Relaxed point defects in Ga2SSe (P63mc)

Each is one defect in a periodic cell, named by the atoms that it adds and removes. Nearby atoms may have rearranged, and its site needn't be the most stable one. Unless it was free, the lattice is the bulk crystal's, which may come from another functional.

One interstitial S atom (Ga28S15Se14, charge +1, atomic moments summing to 0.6 μB), relaxed in r2SCAN+rVV10:
57
Lattice="7.3355 6.3528 0 -1.8339 9.5291 0 0 0 15.8392" pbc="T T T"
S 5.534 13.587 1.184
Ga 5.485 5.322 1.304
S 0.041 10.788 1.429
S 1.904 7.444 1.569
S 3.55 4.218 1.667
S 5.546 7.561 1.662
S 3.684 10.646 1.725
S -0.021 4.313 1.78
Ga -0.048 8.575 2.003
Ga 3.633 8.526 2.738
Ga 0.129 2.131 2.753
Ga 1.782 5.417 2.767
Ga 1.831 11.62 2.756
Ga 5.475 11.788 2.796
S -0.943 8.512 4.016
Ga 5.719 5.174 5.136
Ga 0.099 2.112 5.188
Ga 1.842 5.362 5.194
Ga 3.677 8.48 5.166
Ga 1.792 11.619 5.217
Ga 5.494 11.806 5.261
Ga -0.061 8.506 6.064
Se 5.56 7.385 6.235
Se 0.01 4.275 6.328
Se 3.693 4.256 6.29
Se 3.68 10.583 6.351
Se 1.98 7.387 6.537
Se 0.024 10.799 6.683
Se 5.373 13.643 6.875
S -0.064 2.118 9.668
S 1.794 5.29 9.659
S 5.445 5.31 9.694
S -0.048 8.477 9.719
S 3.627 8.47 9.656
S 5.457 11.646 9.717
S 1.798 11.672 9.677
Ga -0.025 4.23 10.698
Ga 3.626 4.253 10.715
Ga 1.813 7.4 10.696
Ga 5.452 7.421 10.71
Ga -0.04 10.622 10.698
Ga 3.617 10.577 10.695
Ga 5.434 13.773 10.727
Ga -0.024 4.232 13.119
Ga 1.821 7.393 13.127
Ga -0.041 10.621 13.125
Ga 3.609 10.583 13.108
Ga 3.575 4.233 13.16
Ga 5.461 7.486 13.15
Ga 5.474 13.741 13.171
Se -0.038 2.136 14.348
Se -0.026 8.489 14.296
Se 3.609 8.488 14.345
Se 5.448 11.607 14.298
Se 1.799 11.652 14.331
Se 1.764 5.301 14.364
Se 5.433 5.33 14.366
